Relaxed structures from a DFT study of these cases:
- Mo(CO)6 adsorbed on a full inhibitor layer of pyridine (bound by pyridine → C5H4N* + ½ H2; 4.6 per nm²) on bare Mo(110)
- the reaction [C5H4N]* + Mo(CO)6 → [C5H4N]Mo(CO)5* + CO at a full inhibitor layer of pyridine (bound by pyridine → C5H4N* + ½ H2; 4.6 per nm²) on bare Mo(110)
- Mo(CO)6 adsorbed on a full inhibitor layer of pyridine (bound by pyridine → C5H4N* + ½ H2; 4.6 per nm²), less one molecule per cell, on bare Mo(110)
- the reaction Mo(CO)6 → Mo(CO)5* + CO* at a full inhibitor layer of pyridine (bound by pyridine → C5H4N* + ½ H2; 4.6 per nm²), less one molecule per cell, on bare Mo(110)
- the reaction Mo(CO)6 → Mo(CO)6* (between the inhibitors) at a full inhibitor layer of pyridine (bound by pyridine → C5H4N* + ½ H2; 4.6 per nm²), less one molecule per cell, on bare Mo(110)

They can include metastable forms and reference structures, such as a clean host or a free molecule. Learned potentials proposed many of the starting structures, and made any amorphous part.

A slab (C41H28Mo89N7O6), relaxed in r2SCAN+rVV10 with the first 44 atoms held:
171
Lattice="12.9631 0 0 -6.1003 11.8623 0 0 0 30" pbc="T T F"
Mo 6.482 0 6
Mo 9.15 0.539 6
Mo 11.819 1.078 6
Mo 1.525 1.618 6
Mo 4.194 2.157 6
Mo 6.863 2.696 6
Mo 9.532 3.235 6
Mo -0.762 3.774 6
Mo 1.906 4.314 6
Mo 4.575 4.853 6
Mo 7.244 5.392 6
Mo -3.05 5.931 6
Mo -0.381 6.47 6
Mo 2.288 7.01 6
Mo 4.957 7.549 6
Mo 7.625 8.088 6
Mo -2.669 8.627 6
Mo 0 9.166 6
Mo 2.669 9.706 6
Mo 5.338 10.245 6
Mo -4.957 10.784 6
Mo -2.288 11.323 6
Mo 0 0 8.223
Mo 2.669 0.539 8.223
Mo 5.338 1.078 8.223
Mo 8.007 1.618 8.223
Mo 10.676 2.157 8.223
Mo 0.381 2.696 8.223
Mo 3.05 3.235 8.223
Mo 5.719 3.774 8.223
Mo 8.388 4.314 8.223
Mo -1.906 4.853 8.223
Mo 0.763 5.392 8.223
Mo 3.431 5.931 8.223
Mo 6.1 6.47 8.223
Mo 8.769 7.01 8.223
Mo -1.525 7.549 8.223
Mo 1.144 8.088 8.223
Mo 3.813 8.627 8.223
Mo 6.482 9.166 8.223
Mo -3.813 9.706 8.223
Mo -1.144 10.245 8.223
Mo 1.525 10.784 8.223
Mo 4.194 11.323 8.223
Mo 6.451 0.011 10.412
Mo 6.873 2.694 10.443
Mo -0.772 3.784 10.406
Mo 4.973 7.539 10.439
Mo 7.622 8.111 10.447
Mo 2.675 9.688 10.45
Mo 5.311 10.26 10.438
Mo -2.284 11.287 10.433
Mo 9.14 0.537 10.479
Mo 11.832 1.084 10.492
Mo 1.552 1.612 10.455
Mo 4.169 2.165 10.463
Mo 9.544 3.247 10.469
Mo 1.879 4.301 10.493
Mo 4.562 4.839 10.463
Mo 7.239 5.386 10.466
Mo 9.888 5.956 10.458
Mo -0.383 6.48 10.487
Mo 2.282 7.02 10.457
Mo -2.656 8.628 10.463
Mo 0.018 9.179 10.488
Mo -4.972 10.77 10.474
Mo 5.372 1.074 12.538
Mo 2.627 0.508 12.582
Mo 8.022 1.63 12.624
Mo 10.68 2.147 12.645
Mo 5.737 3.789 12.64
Mo 8.36 4.289 12.629
Mo -1.831 4.834 12.633
Mo 0.785 5.39 12.65
Mo 3.401 5.875 12.607
Mo 6.057 6.484 12.588
Mo 8.766 7.004 12.576
Mo -1.51 7.556 12.627
Mo 3.812 8.682 12.602
Mo -1.142 10.225 12.643
Mo 4.219 11.331 12.619
Mo 6.858 11.823 12.627
Mo 0.342 2.665 12.701
Mo 1.159 8.011 12.688
Mo 6.465 9.126 12.667
Mo -3.735 9.764 12.714
Mo 1.532 10.827 12.66
Mo 3.163 3.2 12.771
C 6.831 0.619 14.232
C -2.695 6.25 14.191
C 2.798 10.083 14.235
C 1.197 1.421 14.252
C -1.296 3.306 14.269
N -0.214 4.245 14.299
N 5.115 5.399 14.258
N 9.095 5.455 14.305
N 0.003 11.25 14.273
N 2.572 1.778 14.359
C 4.038 4.467 14.372
N 2.431 8.709 14.366
C 7.28 9.324 14.651
N -4.332 9.504 14.77
H 6.431 6.723 15.195
H -1.232 7.351 15.32
H 3.518 11.808 15.322
H 12.487 0.609 15.367
C 0.589 0.817 15.398
H 4.348 1.634 15.441
C 5.612 6.033 15.38
C -2.153 6.781 15.394
H -0.707 9.686 15.436
C 3.32 10.743 15.393
C 7.092 1.249 15.491
C 3.293 1.384 15.467
H 7.603 2.207 15.464
H 10.274 2.235 15.515
C 11.125 2.911 15.534
C 0.258 4.68 15.524
C 8.561 5.217 15.546
H 1.064 5.402 15.466
H 2.493 6.995 15.542
C 2.724 8.054 15.538
C -0.281 10.68 15.498
H 7.699 4.561 15.551
C 3.518 4.311 15.698
H 2.667 3.66 15.827
H 5.475 8.989 15.752
C 6.541 9.14 15.831
C -3.73 9.522 15.965
H -2.663 9.702 15.96
C 1.309 0.552 16.533
C 2.701 0.811 16.553
C 5.117 5.838 16.629
C -2.734 6.561 16.613
C 3.222 8.694 16.637
C 3.502 10.081 16.577
C 6.711 0.702 16.685
C -1.337 3.35 16.722
C -0.25 4.259 16.71
C 9.08 5.745 16.691
C -0.025 11.297 16.682
C 4.025 4.956 16.793
O 0.146 7.841 17.094
C 7.16 9.124 17.071
C -4.428 9.329 17.144
H 0.823 0.125 17.4
H 3.308 0.556 17.413
H 3.88 10.605 17.448
H 5.553 6.377 17.461
H -2.305 6.985 17.513
H 3.412 8.119 17.536
H 6.908 1.217 17.618
H 0.175 4.642 17.63
H 8.612 5.515 17.64
H -0.298 10.803 17.607
H 11.191 3.027 17.661
H 3.588 4.796 17.772
H 6.574 8.973 17.973
H -3.9 9.351 18.09
C 0.333 8.022 18.206
O 2.153 11.052 19.641
C 1.608 10.069 19.844
O 3.371 6.718 20
C 2.381 7.283 20.096
Mo 0.606 8.309 20.212
O -2.145 9.937 20.24
C -1.162 9.352 20.253
C -0.411 6.555 20.535
O -0.986 5.577 20.678
C 0.844 8.575 22.24
O 0.969 8.719 23.366

A slab (C41H28Mo89N7O6), relaxed in r2SCAN+rVV10 with the first 44 atoms held:
171
Lattice="12.9631 0 0 -6.1003 11.8623 0 0 0 30" pbc="T T F"
Mo 6.482 0 6
Mo 9.15 0.539 6
Mo 11.819 1.078 6
Mo 1.525 1.618 6
Mo 4.194 2.157 6
Mo 6.863 2.696 6
Mo 9.532 3.235 6
Mo -0.762 3.774 6
Mo 1.906 4.314 6
Mo 4.575 4.853 6
Mo 7.244 5.392 6
Mo -3.05 5.931 6
Mo -0.381 6.47 6
Mo 2.288 7.01 6
Mo 4.957 7.549 6
Mo 7.625 8.088 6
Mo -2.669 8.627 6
Mo 0 9.166 6
Mo 2.669 9.706 6
Mo 5.338 10.245 6
Mo -4.957 10.784 6
Mo -2.288 11.323 6
Mo 0 0 8.223
Mo 2.669 0.539 8.223
Mo 5.338 1.078 8.223
Mo 8.007 1.618 8.223
Mo 10.676 2.157 8.223
Mo 0.381 2.696 8.223
Mo 3.05 3.235 8.223
Mo 5.719 3.774 8.223
Mo 8.388 4.314 8.223
Mo -1.906 4.853 8.223
Mo 0.763 5.392 8.223
Mo 3.431 5.931 8.223
Mo 6.1 6.47 8.223
Mo 8.769 7.01 8.223
Mo -1.525 7.549 8.223
Mo 1.144 8.088 8.223
Mo 3.813 8.627 8.223
Mo 6.482 9.166 8.223
Mo -3.813 9.706 8.223
Mo -1.144 10.245 8.223
Mo 1.525 10.784 8.223
Mo 4.194 11.323 8.223
Mo 6.451 0.011 10.413
Mo 6.873 2.693 10.443
Mo -0.773 3.786 10.409
Mo 4.974 7.539 10.44
Mo 7.622 8.112 10.448
Mo 2.675 9.688 10.45
Mo 5.311 10.26 10.438
Mo -2.284 11.288 10.433
Mo 9.14 0.536 10.479
Mo 11.831 1.084 10.492
Mo 1.551 1.613 10.455
Mo 4.17 2.165 10.463
Mo 9.544 3.247 10.469
Mo 1.879 4.301 10.493
Mo 4.562 4.839 10.463
Mo 7.239 5.386 10.466
Mo 9.888 5.957 10.458
Mo -0.383 6.48 10.486
Mo 2.283 7.019 10.456
Mo -2.656 8.629 10.462
Mo 0.019 9.179 10.486
Mo -4.972 10.77 10.473
Mo 5.372 1.075 12.539
Mo 2.628 0.51 12.582
Mo 8.022 1.629 12.624
Mo 10.68 2.145 12.645
Mo 5.737 3.789 12.641
Mo 8.366 4.292 12.627
Mo -1.833 4.833 12.635
Mo 0.787 5.391 12.65
Mo 3.401 5.875 12.608
Mo 6.059 6.484 12.589
Mo 8.765 7.007 12.575
Mo -1.512 7.553 12.627
Mo 3.812 8.68 12.601
Mo -1.142 10.225 12.642
Mo 4.22 11.329 12.62
Mo 6.858 11.823 12.625
Mo 0.343 2.664 12.701
Mo 1.159 8.008 12.689
Mo 6.469 9.126 12.669
Mo -3.737 9.766 12.715
Mo 1.532 10.827 12.659
Mo 3.163 3.201 12.77
C 6.83 0.611 14.232
C -2.687 6.277 14.195
C 2.798 10.081 14.233
C 1.197 1.421 14.252
C -1.29 3.304 14.269
N -0.214 4.25 14.299
N 5.124 5.389 14.26
N 9.118 5.458 14.3
N 0.005 11.24 14.273
N 2.571 1.779 14.36
C 4.038 4.467 14.371
N 2.43 8.708 14.365
C 7.287 9.317 14.654
N -4.326 9.511 14.773
H 6.456 6.694 15.201
H -1.24 7.384 15.339
H 3.523 11.807 15.315
H 12.489 0.601 15.364
C 0.59 0.814 15.397
H 4.347 1.641 15.444
C 5.628 6.015 15.383
C -2.152 6.798 15.406
H -0.694 9.67 15.437
C 3.327 10.742 15.388
C 7.094 1.24 15.491
C 3.292 1.389 15.47
H 7.603 2.198 15.465
H 10.288 2.221 15.514
C 11.134 2.903 15.532
H 7.73 4.535 15.536
C 0.254 4.687 15.524
C 8.585 5.201 15.538
H 1.052 5.417 15.468
H 2.499 6.994 15.541
C 2.731 8.053 15.535
C -0.271 10.666 15.499
C 3.514 4.315 15.697
H 2.658 3.67 15.824
H 5.487 8.953 15.753
C 6.551 9.119 15.833
C -3.725 9.533 15.968
H -2.66 9.727 15.964
C 1.309 0.553 16.533
C 2.7 0.817 16.556
C 5.128 5.824 16.631
C -2.73 6.555 16.622
C 3.238 8.692 16.631
C 3.519 10.079 16.57
C 6.72 0.688 16.686
C -1.329 3.341 16.721
C -0.249 4.259 16.71
C 9.095 5.724 16.69
C -0.012 11.281 16.683
C 4.026 4.954 16.792
O 0.167 7.781 17.147
C 7.17 9.105 17.072
C -4.42 9.329 17.147
H 0.822 0.125 17.399
H 3.306 0.566 17.417
H 3.904 10.602 17.438
H 5.569 6.356 17.465
H -2.306 6.974 17.527
H 3.436 8.116 17.525
H 6.92 1.202 17.619
H 0.172 4.644 17.631
H 8.628 5.48 17.636
H -0.279 10.784 17.608
H 11.204 3.012 17.659
H 3.586 4.796 17.771
H 6.587 8.942 17.974
H -3.893 9.352 18.092
C 0.398 7.988 18.246
O 2.125 11.133 19.593
C 1.632 10.127 19.815
O 3.568 6.867 19.986
C 2.553 7.386 20.09
Mo 0.732 8.324 20.235
C -1.091 9.264 20.321
O -2.108 9.786 20.334
C -0.168 6.524 20.639
O -0.671 5.518 20.838
C 1.025 8.643 22.249
O 1.183 8.817 23.366

A slab (C41H28Mo89N7O6), relaxed in r2SCAN+rVV10 with the first 44 atoms held:
171
Lattice="12.9631 0 0 -6.1003 11.8623 0 0 0 30" pbc="T T F"
Mo 6.482 0 6
Mo 9.15 0.539 6
Mo 11.819 1.078 6
Mo 1.525 1.618 6
Mo 4.194 2.157 6
Mo 6.863 2.696 6
Mo 9.532 3.235 6
Mo -0.762 3.774 6
Mo 1.906 4.314 6
Mo 4.575 4.853 6
Mo 7.244 5.392 6
Mo -3.05 5.931 6
Mo -0.381 6.47 6
Mo 2.288 7.01 6
Mo 4.957 7.549 6
Mo 7.625 8.088 6
Mo -2.669 8.627 6
Mo 0 9.166 6
Mo 2.669 9.706 6
Mo 5.338 10.245 6
Mo -4.957 10.784 6
Mo -2.288 11.323 6
Mo 0 0 8.223
Mo 2.669 0.539 8.223
Mo 5.338 1.078 8.223
Mo 8.007 1.618 8.223
Mo 10.676 2.157 8.223
Mo 0.381 2.696 8.223
Mo 3.05 3.235 8.223
Mo 5.719 3.774 8.223
Mo 8.388 4.314 8.223
Mo -1.906 4.853 8.223
Mo 0.763 5.392 8.223
Mo 3.431 5.931 8.223
Mo 6.1 6.47 8.223
Mo 8.769 7.01 8.223
Mo -1.525 7.549 8.223
Mo 1.144 8.088 8.223
Mo 3.813 8.627 8.223
Mo 6.482 9.166 8.223
Mo -3.813 9.706 8.223
Mo -1.144 10.245 8.223
Mo 1.525 10.784 8.223
Mo 4.194 11.323 8.223
Mo 1.55 1.59 10.416
Mo 4.949 7.562 10.374
Mo 7.618 8.095 10.424
Mo -2.668 8.603 10.448
Mo 2.679 9.697 10.407
Mo 5.304 10.277 10.392
Mo -4.967 10.764 10.434
Mo 0.362 11.839 10.43
Mo 9.145 0.54 10.453
Mo 11.851 1.093 10.451
Mo 4.213 2.178 10.513
Mo 6.863 2.727 10.467
Mo 9.576 3.23 10.461
Mo -0.733 3.78 10.5
Mo 1.915 4.293 10.524
Mo 4.547 4.859 10.451
Mo 7.25 5.403 10.467
Mo 9.887 5.912 10.506
Mo -0.398 6.458 10.489
Mo 2.265 7.01 10.451
Mo 0.03 9.169 10.463
Mo -2.274 11.3 10.468
Mo 2.591 0.49 12.549
Mo 7.901 1.599 12.54
Mo 6.075 6.564 12.549
Mo 3.831 8.675 12.529
Mo 12.913 0.018 12.576
Mo 3.494 6.011 12.599
Mo 8.709 7.111 12.64
Mo -1.513 7.566 12.587
Mo 1.139 8.12 12.631
Mo 6.444 9.214 12.554
Mo -1.302 10.167 12.605
Mo 4.125 11.35 12.563
Mo 10.648 2.094 12.697
Mo 3.044 3.066 12.723
Mo 5.794 3.901 12.709
Mo -3.855 9.719 12.746
Mo 1.461 10.83 12.75
Mo 5.363 0.98 12.836
Mo 0.34 2.702 12.771
Mo -1.631 4.839 12.797
Mo 0.969 5.511 12.829
Mo 8.644 4.211 12.855
C 7.095 5.082 13.944
C 8.938 2.485 14.095
C 0.991 0.96 14.242
C 5.239 2.543 14.181
C -2.751 6.583 14.192
C 3.208 10.224 14.21
O 4.346 3.544 14.291
O 7.234 6.398 14.279
N 2.356 9.083 14.276
N 2.104 1.806 14.413
N 9.823 5.25 14.419
N -0.972 11.257 14.42
C 0.394 11.404 14.519
C -0.448 3.635 14.558
N -0.217 5.004 14.551
C 2.552 5.511 14.62
C 7.093 9.298 14.577
O 9.99 1.946 14.681
N 3.72 6.21 14.661
N -4.556 9.501 14.864
H -2.079 8.392 15.125
H 6.41 11.582 15.249
Mo 7.064 3.245 15.33
C -2.461 7.395 15.317
H -2.846 11.343 15.279
C 0.425 0.34 15.393
H 5.187 8.788 15.374
C 3.753 10.718 15.438
H 4.352 11.622 15.385
H 1.479 7.661 15.511
C 2.107 8.538 15.52
C -1.791 11.351 15.508
H -0.071 6.794 15.581
H 5.443 6.795 15.622
C 6.215 8.984 15.62
C 2.579 1.967 15.698
C 9.731 4.818 15.717
C -0.229 5.735 15.706
C 4.484 6.319 15.747
H 3.423 2.615 15.801
C -0.768 3.061 15.816
H 9.673 3.757 15.848
H 1.468 4.063 15.778
C 2.242 4.804 15.787
C 0.898 11.651 15.82
H 8.044 0.003 15.924
H 11.917 2.026 15.855
C -4.15 9.465 16.141
H -3.109 9.661 16.334
C 7.067 4.764 16.546
C 0.927 0.521 16.65
C -2.735 6.979 16.597
C 3.494 10.139 16.645
C 8.124 2.303 16.703
C 5.712 2.824 16.685
C 2.642 9.011 16.677
C 2.031 1.379 16.797
C 9.823 5.658 16.792
C -1.289 11.415 16.772
C -0.383 5.152 16.926
C 6.638 8.918 16.934
C 0.105 11.552 16.929
C -0.672 3.778 16.983
C 2.943 5.002 16.962
C 4.071 5.805 16.962
C 7.97 9.189 17.203
O 7.008 5.621 17.326
H -2.577 7.639 17.441
H 0.459 0.048 17.504
O 8.763 1.837 17.549
O 5.008 2.598 17.582
H 2.405 8.505 17.604
H 3.909 10.552 17.556
H -1.961 11.446 17.62
H 5.943 8.66 17.726
H 2.482 1.581 17.759
H 9.662 5.252 17.782
H -0.321 5.759 17.82
H 4.679 5.947 17.843
H -0.843 3.288 17.936
H 2.635 4.475 17.859
H 0.536 11.671 17.917
H -4.592 9.17 18.209

A slab (C41H28Mo89N7O6), relaxed in r2SCAN+rVV10 with the first 44 atoms held:
171
Lattice="12.9631 0 0 -6.1003 11.8623 0 0 0 30" pbc="T T F"
Mo 6.482 0 6
Mo 9.15 0.539 6
Mo 11.819 1.078 6
Mo 1.525 1.618 6
Mo 4.194 2.157 6
Mo 6.863 2.696 6
Mo 9.532 3.235 6
Mo -0.762 3.774 6
Mo 1.906 4.314 6
Mo 4.575 4.853 6
Mo 7.244 5.392 6
Mo -3.05 5.931 6
Mo -0.381 6.47 6
Mo 2.288 7.01 6
Mo 4.957 7.549 6
Mo 7.625 8.088 6
Mo -2.669 8.627 6
Mo 0 9.166 6
Mo 2.669 9.706 6
Mo 5.338 10.245 6
Mo -4.957 10.784 6
Mo -2.288 11.323 6
Mo 0 0 8.223
Mo 2.669 0.539 8.223
Mo 5.338 1.078 8.223
Mo 8.007 1.618 8.223
Mo 10.676 2.157 8.223
Mo 0.381 2.696 8.223
Mo 3.05 3.235 8.223
Mo 5.719 3.774 8.223
Mo 8.388 4.314 8.223
Mo -1.906 4.853 8.223
Mo 0.763 5.392 8.223
Mo 3.431 5.931 8.223
Mo 6.1 6.47 8.223
Mo 8.769 7.01 8.223
Mo -1.525 7.549 8.223
Mo 1.144 8.088 8.223
Mo 3.813 8.627 8.223
Mo 6.482 9.166 8.223
Mo -3.813 9.706 8.223
Mo -1.144 10.245 8.223
Mo 1.525 10.784 8.223
Mo 4.194 11.323 8.223
Mo 6.457 0.006 10.415
Mo 6.88 2.685 10.418
Mo -0.757 3.777 10.407
Mo 9.905 5.942 10.441
Mo 2.268 6.997 10.442
Mo 4.942 7.526 10.439
Mo 7.632 8.088 10.442
Mo 0.023 9.167 10.448
Mo 2.67 9.683 10.438
Mo 9.163 0.533 10.468
Mo 11.832 1.1 10.466
Mo 1.538 1.597 10.467
Mo 4.172 2.166 10.457
Mo 9.544 3.247 10.454
Mo 1.889 4.316 10.463
Mo 4.592 4.862 10.459
Mo 7.249 5.388 10.489
Mo -0.393 6.474 10.469
Mo -2.655 8.627 10.495
Mo 5.336 10.271 10.459
Mo -4.947 10.79 10.536
Mo -2.291 11.293 10.49
Mo 5.446 1.165 12.565
Mo 8.075 1.636 12.599
Mo 10.699 2.122 12.627
Mo 0.316 2.734 12.636
Mo 3.066 3.225 12.572
Mo 8.398 4.308 12.573
Mo -1.845 4.796 12.581
Mo 0.771 5.41 12.645
Mo 3.362 5.848 12.616
Mo -1.55 7.531 12.61
Mo 3.67 8.67 12.561
Mo 6.326 9.159 12.558
Mo 1.534 10.853 12.641
Mo 4.219 11.354 12.598
Mo 5.774 3.752 12.673
Mo 5.992 6.538 12.716
Mo 8.628 7.088 12.731
Mo 1.091 8.023 12.651
Mo -1.118 10.283 12.714
Mo 0.146 0.015 12.791
Mo 2.84 0.504 12.762
Mo -3.919 9.612 12.892
C -2.514 10.812 14.041
C 6.921 0.609 14.221
N 2.177 2.191 14.205
N 9.346 5.433 14.19
C -2.471 6.28 14.183
C 1.052 1.356 14.298
C -1.256 3.381 14.274
N -0.127 4.254 14.342
C 4.925 5.493 14.319
C 2.764 10.064 14.265
C 7.296 10.305 14.284
N 0.086 11.269 14.331
N 2.117 8.811 14.407
C 6.041 9.697 14.649
N 5.665 4.379 14.701
C 7.158 7.487 14.704
C 5.953 8.283 14.769
C 8.42 8.263 14.758
N -4.55 9.67 14.947
O -2.692 11.721 14.881
H 3.35 6.812 14.972
H 5.232 10.305 15.011
H 3.682 3.257 15.148
H 5.071 7.868 15.238
H 7.949 2.138 15.328
C 2.792 2.674 15.329
H 7.946 4.368 15.285
C 3.974 5.972 15.255
H 7.166 6.59 15.318
C 7.375 1.22 15.426
C 8.825 4.992 15.38
H -3.775 7.819 15.371
H 3.696 11.66 15.38
H 10.298 2.274 15.464
C 11.156 2.94 15.505
H 1.249 5.241 15.54
C -1.93 6.607 15.459
H -1.041 7.23 15.48
C 3.265 10.665 15.455
C 0.575 1.105 15.614
C 0.365 4.614 15.57
H -0.687 9.816 15.596
C -0.138 10.747 15.589
H 12.636 0.519 15.708
H 1.321 7.389 15.693
C 1.93 8.286 15.658
C 5.699 3.991 15.988
H 6.338 3.153 16.224
C 2.335 2.413 16.578
C 9.347 5.327 16.59
C 3.965 5.527 16.569
C -2.485 6.164 16.632
C 7.099 0.699 16.658
C 1.195 1.601 16.723
C -1.297 3.328 16.716
C -0.2 4.209 16.744
C 3.167 10.058 16.682
C 0.27 11.354 16.732
C 2.452 8.85 16.788
C 4.907 4.578 16.962
H 3.282 5.967 17.288
H 2.863 2.812 17.432
Mo -4.232 9.789 17.416
H 8.882 4.955 17.494
C -2.362 9.001 17.549
H 7.432 1.197 17.562
H 11.224 2.972 17.64
H -2.039 6.419 17.582
H 3.569 10.54 17.564
H 0.798 1.398 17.71
H 0.235 4.537 17.68
C 7.705 8.034 17.666
C 6.944 10.735 17.672
H 0.044 10.893 17.683
C -3.107 11.465 17.725
H 2.259 8.395 17.751
O -1.286 8.706 17.846
H 5.007 4.263 17.992
O 7.135 7.111 18.049
O 5.968 11.261 17.983
O 3.696 0.402 18.156
C -4.188 9.713 19.357
O -4.168 9.667 20.512

A slab (C40H28Mo89N7O5), relaxed in r2SCAN+rVV10 with the first 44 atoms held:
169
Lattice="12.9631 0 0 -6.1003 11.8623 0 0 0 30" pbc="T T F"
Mo 6.482 0 6
Mo 9.15 0.539 6
Mo 11.819 1.078 6
Mo 1.525 1.618 6
Mo 4.194 2.157 6
Mo 6.863 2.696 6
Mo 9.532 3.235 6
Mo -0.762 3.774 6
Mo 1.906 4.314 6
Mo 4.575 4.853 6
Mo 7.244 5.392 6
Mo -3.05 5.931 6
Mo -0.381 6.47 6
Mo 2.288 7.01 6
Mo 4.957 7.549 6
Mo 7.625 8.088 6
Mo -2.669 8.627 6
Mo 0 9.166 6
Mo 2.669 9.706 6
Mo 5.338 10.245 6
Mo -4.957 10.784 6
Mo -2.288 11.323 6
Mo 0 0 8.223
Mo 2.669 0.539 8.223
Mo 5.338 1.078 8.223
Mo 8.007 1.618 8.223
Mo 10.676 2.157 8.223
Mo 0.381 2.696 8.223
Mo 3.05 3.235 8.223
Mo 5.719 3.774 8.223
Mo 8.388 4.314 8.223
Mo -1.906 4.853 8.223
Mo 0.763 5.392 8.223
Mo 3.431 5.931 8.223
Mo 6.1 6.47 8.223
Mo 8.769 7.01 8.223
Mo -1.525 7.549 8.223
Mo 1.144 8.088 8.223
Mo 3.813 8.627 8.223
Mo 6.482 9.166 8.223
Mo -3.813 9.706 8.223
Mo -1.144 10.245 8.223
Mo 1.525 10.784 8.223
Mo 4.194 11.323 8.223
Mo 6.457 0.007 10.437
Mo 4.195 2.182 10.426
Mo 6.882 2.688 10.425
Mo -0.744 3.777 10.412
Mo -3.046 5.942 10.439
Mo 2.245 7.02 10.404
Mo 2.679 9.682 10.424
Mo 9.142 0.533 10.48
Mo 11.828 1.101 10.472
Mo 1.552 1.602 10.452
Mo 9.545 3.245 10.469
Mo 1.895 4.323 10.471
Mo 4.59 4.868 10.469
Mo 7.262 5.393 10.502
Mo -0.391 6.468 10.465
Mo 4.96 7.521 10.468
Mo 7.634 8.083 10.49
Mo -2.665 8.612 10.462
Mo -0.002 9.184 10.474
Mo 5.331 10.274 10.46
Mo -4.97 10.775 10.512
Mo -2.293 11.29 10.472
Mo 2.663 0.609 12.576
Mo 5.406 1.084 12.562
Mo 8.037 1.679 12.608
Mo 10.71 2.107 12.622
Mo 3.111 3.224 12.618
Mo 5.717 3.786 12.625
Mo 8.422 4.31 12.584
Mo -1.85 4.81 12.579
Mo 0.817 5.407 12.646
Mo 3.412 5.901 12.604
Mo -1.525 7.542 12.615
Mo 1.105 8.085 12.622
Mo 3.715 8.645 12.553
Mo 6.356 9.177 12.578
Mo 1.543 10.828 12.65
Mo 4.154 11.342 12.62
Mo 0.341 2.7 12.666
Mo 8.69 7.163 12.741
Mo -1.214 10.256 12.673
Mo 0.122 0.003 12.792
Mo 6.061 6.507 12.798
Mo -3.766 9.726 12.844
C 6.835 0.26 14.202
N 9.468 5.372 14.186
C -2.419 6.301 14.205
C 1.226 1.41 14.321
N 2.479 2.062 14.307
C -1.148 3.426 14.253
N 0.007 4.259 14.341
N 2.098 9.146 14.281
C 3.035 10.216 14.256
C 7.316 10.361 14.299
N -0.543 11.515 14.344
C 4.413 5.598 14.483
N 5.445 4.673 14.566
C -4.297 8.435 14.74
C 6.167 9.615 14.728
C 7.484 7.54 14.754
C 6.207 8.206 14.841
N -4.4 9.864 14.85
H 5.288 10.126 15.067
H 8.356 1.395 15.237
H 8.228 4.097 15.236
C 7.37 0.944 15.334
H 4.121 2.792 15.337
H 5.38 7.713 15.332
H -3.465 8.083 15.326
H 10.409 2.294 15.431
C 8.995 4.849 15.361
H 7.596 6.648 15.361
H 0.868 7.906 15.412
C 3.143 2.352 15.465
C 11.279 2.943 15.479
H 1.436 5.163 15.547
C -1.896 6.614 15.495
H -1.051 7.291 15.535
C 1.585 8.716 15.489
C 3.403 10.756 15.531
H 4.085 11.602 15.539
C 0.705 1.106 15.609
C 0.538 4.556 15.57
H -2.143 11.054 15.593
C -1.176 11.55 15.563
H -0.267 0.636 15.662
C 3.887 6.099 15.706
H 3.117 6.859 15.651
H 6.602 3.432 15.756
C 5.878 4.234 15.784
C 6.718 0.958 16.538
C 9.449 5.225 16.586
C 5.479 0.291 16.655
C 2.598 2.125 16.689
C -1.149 3.279 16.692
C -0.023 4.127 16.737
C -2.445 6.139 16.658
C 1.954 9.241 16.687
C 2.904 10.288 16.712
C 1.347 1.479 16.757
C 4.318 5.64 16.926
C 5.341 4.673 16.963
H 7.157 1.451 17.399
H 9.005 4.798 17.476
H 4.958 0.264 17.6
H 3.137 2.417 17.579
H 11.379 2.897 17.609
H -2.032 6.42 17.617
C 7.737 7.927 17.643
H 1.506 8.86 17.595
C -2.35 9.102 17.591
Mo -4.289 9.755 17.605
H 0.87 1.321 17.715
H 0.433 4.407 17.678
O -1.237 8.848 17.725
C 6.84 10.642 17.709
H 3.216 10.727 17.651
H 3.884 6.016 17.846
H 5.702 4.266 17.899
O 5.842 11.19 17.86
O 7.206 6.976 18.01
C -3.471 11.413 18.404
O 3.052 0.337 19.137
C -4.364 9.368 19.495
O -4.412 9.132 20.625
